Relaxed structures from a DFT study of an O vacancy near the interface of Al2O3 on 4H-SiC(0001)

They can include metastable forms and reference structures, such as a clean host or a free molecule. Learned potentials proposed many of the starting structures, and made any amorphous part.

A periodic cell (Al100C150H8O161Si150), relaxed in HSE06:
569
Lattice="10.6706 11.0892 0 -11.5242 11.0892 0 0.2194 0.2714 24.2736" pbc="T T T"
C -3.352 11.888 0.129
C 7.731 11.879 0.126
C -0.764 3.094 0.208
C -3.778 3.752 0.209
C -4.61 6.662 0.222
C 0.444 8.227 0.24
C -5.516 9.627 0.183
C 5.566 9.64 0.239
C -1.208 14.183 0.239
C -4.221 14.836 0.213
C -7.248 15.529 0.179
C 3.856 15.538 0.191
C -5.06 17.756 0.216
C -0.011 19.304 0.199
C 0.042 0.091 0.289
C -7.672 7.518 0.286
C 3.445 7.566 0.334
C -2.413 8.927 0.259
C -8.52 10.477 0.272
C 2.585 10.519 0.345
C -0.377 11.205 0.321
C -6.357 12.608 0.323
C 4.742 12.62 0.344
C -2.875 20.004 0.269
C 2.208 2.337 0.372
C 1.294 5.261 0.362
C -1.634 5.992 0.424
C 1.783 13.447 0.39
C 0.853 16.337 0.374
C -2.077 17.072 0.43
Si -2.49 2.521 0.781
Si -6.357 6.199 0.775
Si 4.731 6.202 0.776
Si -4.201 8.407 0.792
Si 6.87 8.414 0.808
Si -5.045 11.355 0.808
Si 6.045 11.357 0.831
Si -2.926 13.614 0.798
Si 0.452 1.842 0.88
Si -3.363 5.455 0.902
Si 1.71 7.037 0.876
Si -7.182 9.213 0.907
Si -10.237 9.9 0.884
Si 0.873 9.925 0.914
Si -2.1 10.692 0.873
Si 8.984 10.681 0.862
Si 0.029 12.949 0.908
Si -5.924 14.362 0.852
Si 5.184 14.369 0.854
Si -3.808 16.545 0.897
Si 1.264 18.116 0.867
Si 2.628 4.062 0.994
Si -0.388 4.752 1.046
Si -1.182 7.71 0.991
Si 3.911 9.246 0.975
Si -8.042 12.16 0.985
Si 3.059 12.191 1.026
Si 2.205 15.162 1.013
Si -1.627 18.795 0.99
Si -0.827 15.84 1.066
C -2.497 2.527 2.72
C -6.361 6.234 2.712
C 4.73 6.233 2.713
C -4.191 8.445 2.714
C 6.897 8.441 2.729
C -5.06 11.39 2.727
C 6.038 11.398 2.748
C -2.93 13.617 2.73
C 0.486 1.807 2.776
C 2.612 4.032 2.843
C -3.364 5.478 2.788
C 1.756 6.981 2.782
C -1.218 7.715 2.848
C -7.211 9.211 2.78
C 3.887 9.23 2.835
C -10.19 9.928 2.777
C 0.91 9.94 2.8
C -2.078 10.677 2.768
C 9.015 10.672 2.76
C -8.058 12.15 2.828
C 0.062 12.91 2.798
C -5.927 14.363 2.755
C 5.177 14.371 2.76
C -3.801 16.566 2.787
C 1.317 18.066 2.776
C -1.651 18.801 2.846
C -0.379 4.75 2.879
C 3.044 12.172 2.863
C 2.188 15.13 2.859
C -0.812 15.84 2.894
Si -1.233 1.307 3.393
Si -2.1 4.24 3.426
Si -5.078 5.006 3.391
Si 3.044 5.765 3.418
Si -2.938 7.21 3.407
Si -5.913 7.956 3.358
Si 5.179 7.958 3.375
Si -8.916 8.698 3.412
Si 2.184 8.705 3.432
Si -0.802 9.449 3.427
Si -3.784 10.168 3.38
Si 7.309 10.167 3.386
Si -6.757 10.915 3.413
Si 4.343 10.932 3.445
Si -9.774 11.65 3.416
Si 1.327 11.663 3.437
Si -1.658 12.402 3.402
Si -4.637 13.121 3.367
Si 6.466 13.127 3.371
Si -7.618 13.883 3.432
Si -2.535 15.331 3.433
Si -5.512 16.091 3.39
Si 2.617 16.862 3.419
Si -3.372 18.298 3.411
Si -1.232 20.535 3.419
Si 0.907 3.515 3.456
Si 0.062 6.487 3.458
Si 3.486 13.898 3.451
Si 0.481 14.614 3.473
Si -0.372 17.577 3.465
C -1.231 1.305 5.294
C 0.91 3.512 5.331
C -2.091 4.249 5.314
C -5.077 5.004 5.289
C 3.042 5.746 5.31
C 0.057 6.476 5.334
C -2.941 7.214 5.298
C -5.921 7.955 5.269
C 5.175 7.952 5.282
C -8.911 8.692 5.305
C 2.184 8.692 5.32
C -0.801 9.444 5.311
C -3.789 10.166 5.279
C 7.307 10.166 5.286
C -6.773 10.911 5.299
C 4.326 10.92 5.324
C -9.768 11.648 5.304
C 1.331 11.653 5.321
C -1.656 12.397 5.3
C -4.644 13.123 5.274
C 6.455 13.128 5.28
C -7.625 13.871 5.314
C 3.475 13.881 5.331
C 0.484 14.608 5.345
C -2.521 15.339 5.32
C -5.506 16.09 5.288
C 2.616 16.842 5.312
C -0.371 17.568 5.34
C -3.369 18.303 5.303
C -1.229 20.532 5.307
Si 0.477 1.786 5.933
Si 2.618 4.016 5.935
Si -0.379 4.746 5.939
Si -3.369 5.491 5.922
Si -6.347 6.237 5.924
Si 4.749 6.234 5.926
Si 1.762 6.968 5.947
Si -1.233 7.714 5.925
Si -4.221 8.446 5.915
Si 6.876 8.446 5.922
Si -7.2 9.184 5.92
Si 3.898 9.186 5.929
Si -10.191 9.922 5.93
Si 0.906 9.925 5.937
Si -2.088 10.67 5.919
Si 9.01 10.669 5.92
Si -5.066 11.398 5.911
Si 6.034 11.402 5.921
Si -8.057 12.141 5.921
Si 3.041 12.15 5.936
Si 0.051 12.881 5.942
Si -2.948 13.616 5.927
Si 8.152 13.617 5.926
Si -5.913 14.363 5.916
Si 5.187 14.369 5.924
Si 2.192 15.113 5.946
Si -0.808 15.839 5.947
Si -3.799 16.58 5.925
Si 1.335 18.061 5.948
Si -1.661 18.804 5.93
C 0.482 1.781 7.816
C 2.617 4.008 7.819
C -0.38 4.74 7.821
C -3.361 5.493 7.804
C 4.749 6.23 7.813
C 1.76 6.955 7.829
C -1.233 7.712 7.801
C -4.226 8.444 7.802
C 6.872 8.444 7.809
C -7.206 9.182 7.815
C 3.892 9.183 7.821
C 0.909 9.913 7.817
C -2.09 10.667 7.803
C 9.008 10.666 7.805
C -5.076 11.392 7.795
C 6.023 11.395 7.805
C -8.058 12.138 7.803
C 3.038 12.145 7.816
C 0.054 12.874 7.823
C -2.952 13.615 7.815
C 8.146 13.615 7.815
C -5.91 14.364 7.804
C 5.187 14.367 7.811
C 2.19 15.103 7.83
C -0.807 15.834 7.829
C -3.789 16.583 7.807
C 4.322 17.321 7.814
C 1.333 18.047 7.832
C -1.66 18.803 7.808
C 0.483 21 7.814
Si -0.813 3.007 8.43
Si -1.658 5.991 8.439
Si -4.638 6.717 8.449
Si 0.473 8.184 8.444
Si -2.52 8.938 8.431
Si 8.577 8.938 8.438
Si -8.486 10.419 8.448
Si 2.612 10.421 8.449
Si -0.374 11.14 8.432
Si -3.383 11.885 8.435
Si 7.716 11.886 8.439
Si -6.346 12.634 8.417
Si 4.752 12.638 8.426
Si -9.331 13.369 8.439
Si 1.765 13.375 8.45
Si -1.241 14.099 8.435
Si -7.195 15.591 8.434
Si 3.902 15.594 8.444
Si -2.086 17.083 8.446
Si -0.8 22.227 8.434
Si 1.328 5.228 8.455
Si 3.466 7.457 8.451
Si -5.499 9.67 8.453
Si 5.598 9.672 8.461
Si -4.21 14.873 8.454
Si 6.887 14.874 8.457
Si 0.901 16.322 8.465
Si -5.066 17.807 8.453
Si 3.039 18.547 8.454
Si 0.047 19.275 8.452
C -0.828 2.986 10.307
C -1.643 6.002 10.31
C -4.634 6.709 10.331
C 3.454 7.448 10.346
C 0.479 8.168 10.333
C -2.527 8.941 10.307
C 8.57 8.941 10.315
C 2.609 10.429 10.349
C -0.371 11.122 10.312
C -3.405 11.875 10.331
C 7.692 11.875 10.335
C -6.347 12.643 10.289
C 4.748 12.646 10.296
C -9.325 13.37 10.347
C -1.254 14.08 10.312
C -7.193 15.58 10.327
C 3.901 15.583 10.339
C -2.07 17.094 10.318
C -5.062 17.799 10.335
C 3.028 18.539 10.35
C 0.054 19.259 10.346
C -0.796 22.209 10.318
C 1.323 5.204 10.36
C -5.51 9.662 10.358
C 5.586 9.663 10.368
C -8.488 10.428 10.353
C 1.769 13.376 10.358
C -4.198 14.89 10.37
C 6.893 14.89 10.374
C 0.897 16.299 10.373
Si 0.475 1.766 10.894
Si 2.627 4.003 10.929
Si -0.417 4.722 10.937
Si 4.76 6.224 10.937
Si 1.747 6.923 10.947
Si -1.244 7.724 10.945
Si -7.217 9.172 10.949
Si 3.876 9.171 10.949
Si 0.907 9.886 10.938
Si -2.099 10.656 10.895
Si 8.998 10.656 10.901
Si -8.034 12.156 10.948
Si 3.059 12.157 10.948
Si 0.045 12.855 10.896
Si -2.965 13.594 10.894
Si 8.129 13.595 10.892
Si -5.898 14.357 10.909
Si 5.192 14.358 10.926
Si 2.198 15.097 10.949
Si -0.843 15.815 10.946
Si 4.337 17.316 10.941
Si -3.317 5.548 11.026
Si -4.224 8.425 10.988
Si 6.872 8.425 10.996
Si -5.118 11.389 10.971
Si 5.977 11.393 10.976
Si -3.744 16.639 11.031
Si 1.324 18.017 10.965
Si -1.67 18.815 10.957
Si 0.481 20.975 10.956
H 0.504 1.723 12.369
H 4.728 6.193 12.427
H 0.062 12.808 12.372
H 4.311 17.291 12.432
O -0.553 4.628 12.516
O -2.018 10.722 12.531
O 9.069 10.719 12.536
O -0.97 15.726 12.528
O 2.79 4.001 12.607
O 1.818 6.873 12.604
O -1.359 7.892 12.597
O -4.192 8.291 12.585
O 6.906 8.29 12.594
O -7.324 9.265 12.599
O 3.758 9.264 12.6
O 0.895 9.69 12.579
O -5.336 11.452 12.607
O 5.757 11.467 12.612
O -7.886 12.244 12.627
O 3.197 12.238 12.625
O -3.068 13.514 12.56
O 8.008 13.525 12.556
O -5.897 14.268 12.581
O 5.173 14.263 12.6
O 2.354 15.099 12.632
O 1.405 17.969 12.626
O -1.784 18.98 12.611
O 0.467 20.776 12.602
O -3.124 5.717 12.653
O -3.55 16.81 12.657
Al -2.999 7.41 13.537
Al -6.843 10.827 13.472
Al 4.245 10.84 13.477
Al -7.476 13.973 13.523
Al -1.757 4.025 13.644
Al 2.012 8.467 13.63
Al 3.585 13.961 13.555
Al -3.431 18.494 13.55
Al -0.951 9.418 13.66
Al -4.614 13.405 13.732
Al 6.461 13.392 13.728
Al -2.157 15.133 13.674
Al 1.583 19.551 13.67
Al -1.383 20.495 13.686
Al -1.956 12.104 13.751
Al 9.125 12.087 13.762
Al 2.555 5.366 13.912
Al 2.125 16.464 13.949
O -0.779 2.563 14.14
O -1.19 13.665 14.167
O -0.627 11.083 14.414
O 10.444 11.069 14.431
O -3.384 3.726 14.573
O -2.412 8.883 14.6
O -8.374 10.085 14.6
O 2.718 10.113 14.586
O -3.56 12.082 14.6
O 7.518 12.079 14.603
O -6.382 13.004 14.618
O 4.674 12.967 14.633
O -3.785 14.824 14.574
O -2.842 19.963 14.619
O 3.942 4.341 14.699
O 2.885 7.029 14.68
O 0.468 8.741 14.714
O 3.489 15.423 14.748
O 2.443 18.123 14.729
O 0.047 19.849 14.769
O 1.262 4.474 14.923
Al -10.033 10.955 14.866
Al 1.087 10.997 14.857
O -9.53 12.667 14.901
O 1.601 12.709 14.89
O -1.355 5.16 15.027
O 0.835 15.591 14.97
Al 0.696 2.719 15.065
O 5.143 10.428 15.131
O -5.955 10.46 15.148
Al 0.289 13.838 15.082
O -1.76 16.256 15.068
O -3.466 6.79 15.231
O -3.889 17.87 15.242
Al -3.144 5.098 15.692
Al -3.568 16.183 15.72
Al 6.671 11.146 15.784
Al -4.403 11.156 15.787
Al 0.124 5.418 15.919
Al 3.813 9.553 16.034
Al -0.292 16.532 15.986
Al -7.284 9.575 16.064
Al -2.954 8.351 16.202
Al -6.777 12.403 16.224
Al -3.379 19.436 16.224
Al 4.284 12.392 16.252
Al 2.826 7.088 16.43
Al -7.071 15.404 16.379
Al 3.982 15.409 16.438
O 0.942 6.83 16.539
Al 0.362 8.561 16.51
Al 2.4 18.207 16.486
O -0.163 2.312 16.647
O -10.535 10.592 16.624
O 0.604 10.602 16.607
O 0.528 17.945 16.61
Al -0.069 19.672 16.603
O -0.515 13.418 16.677
O -5.295 15.412 16.749
O -6.574 7.968 16.824
O 4.511 7.961 16.798
O 2.277 8.795 16.77
O 5.761 15.406 16.765
O -8.796 8.833 16.852
O -3.73 9.98 16.903
O 7.349 9.979 16.906
O -5.124 12.438 16.89
O 5.946 12.426 16.895
O -7.633 11.075 17.028
O -1.385 8.449 17.104
O 3.481 11.019 17.056
O -7.485 13.798 17.109
O 3.247 5.454 17.182
O 3.582 13.779 17.156
O -1.831 19.517 17.161
O -2.243 5.012 17.304
O -2.656 16.101 17.333
O 2.803 16.574 17.274
Al 0.221 0.862 17.553
O 0.326 4.625 17.556
Al -0.148 11.947 17.571
O -0.094 15.758 17.644
Al -1.082 3.509 17.744
O -3.801 7.427 17.713
Al -4.669 13.996 17.702
Al 6.402 13.992 17.691
O -4.251 18.498 17.709
Al -1.479 14.601 17.765
Al 1.935 10.287 17.859
Al -9.185 10.382 17.855
O -2.985 13.657 18.087
O 8.081 13.663 18.081
Al -5.471 7.741 18.2
Al 5.613 7.758 18.169
Al 1.883 5.024 18.295
Al -2.479 6.416 18.349
O 1.452 12.007 18.44
O -9.697 12.107 18.369
Al 1.437 16.213 18.427
Al -2.919 17.514 18.365
O -1.416 11.166 18.533
Al -8.26 13.114 18.546
O 0.571 9.015 18.61
O 9.643 11.209 18.564
Al 2.817 13.117 18.608
O 0.139 20.11 18.647
Al -3.966 10.266 18.696
Al 7.108 10.285 18.694
Al -1.21 9.042 18.902
O -5.538 9.433 18.901
O 5.547 9.428 18.908
Al -1.643 20.102 19.002
O 2.355 3.471 19.148
O 2.821 9.55 19.238
O 1.911 14.575 19.196
O -0.513 2.638 19.288
O -8.388 9.939 19.337
O -0.896 13.669 19.264
O -1.281 7.211 19.364
Al -2.359 12.487 19.402
Al 8.701 12.524 19.417
O -5.382 14.519 19.358
O 5.718 14.512 19.362
O -1.742 18.279 19.421
O 1.711 6.317 19.481
O -5.736 6.426 19.515
O 5.244 6.457 19.486
O -4.144 11.857 19.545
O -6.924 12.231 19.472
O 4.122 12.182 19.532
O -2.851 9.309 19.641
O 8.18 9.291 19.631
O 6.906 11.877 19.556
Al 1.719 8.154 19.678
Al -6.784 10.424 19.674
Al 4.27 10.376 19.682
O 1.259 17.488 19.687
O -2.965 5.492 19.775
O -3.477 16.605 19.776
Al 1.353 19.478 19.848
Al -5.13 16.189 19.948
Al -4.622 5.082 19.953
Al 0.989 2.855 20.134
Al 0.556 13.93 20.166
Al -5.619 13.105 20.46
Al 5.478 13.107 20.46
O -7.728 8.088 20.631
Al -1.62 6.311 20.907
Al -2.147 17.379 20.942
Al 4.299 6.844 21.024
O -0.762 9.658 21.011
O -1.351 20.742 21.002
Al -6.658 6.868 21.068
O 2.78 7.736 21.073
O -10.049 12.458 21.052
O 1.109 12.477 21.073
O 0.735 4.239 21.18
O -1.889 12.168 21.197
O 9.117 12.162 21.217
O 0.234 15.28 21.216
Al 1.609 5.907 21.386
Al -2.513 9.195 21.442
Al 8.423 9.19 21.447
O 4.28 10.109 21.41
O -6.584 10.29 21.436
Al 1.063 16.908 21.442
Al -0.311 11.341 21.536
Al 10.681 11.33 21.508
O 0.938 20.163 21.522
O 3.461 5.349 21.561
O 0.042 6.968 21.605
O -7.103 13.582 21.618
O 3.996 13.646 21.614
O 2.997 16.55 21.614
O -2.761 7.405 21.727
O -0.54 17.934 21.734
O -3.315 18.482 21.72
O -4.624 5.136 21.786
O 5.595 7.767 21.81
O -5.347 7.852 21.844
O -4.309 13.399 21.782
O 6.768 13.417 21.792
O -5.115 16.183 21.783
O -1.801 4.73 22.011
Al -8.074 9.312 22.05
O -3.816 10.331 21.976
O 7.08 10.286 21.992
O -2.298 15.782 22.013
Al -8.575 12.513 22.136
Al 2.664 9.37 22.161
Al 2.563 12.563 22.171
Al -3.251 12.005 22.386
Al 7.734 11.953 22.391
Al -3.401 3.95 22.513
Al 0.097 8.643 22.508
Al -5.339 9.57 22.49
Al -3.879 15.024 22.515
Al -0.477 19.634 22.506
Al -4.176 6.78 22.565
Al 5.48 9.462 22.578
Al -7.55 15.1 22.627
Al 3.53 15.163 22.638
Al -4.716 17.84 22.553
Al -0.197 4.257 22.726
Al -0.703 15.333 22.759
O -8.341 10.951 23.042
O -7.541 8.058 23.147
O -1.701 9.199 23.144
O 2.793 11.066 23.14
O -11.13 11.426 23.149
O -2.223 20.25 23.139
O 2.605 2.811 23.188
O 1.237 5.349 23.212
O -0.048 11.557 23.188
O 2.19 13.946 23.21
O 0.786 16.38 23.236
O 3.714 8.416 23.272
H -6.162 12.866 23.504
H 4.926 12.876 23.525
H -1.366 6.319 23.61
H -1.8 17.394 23.616
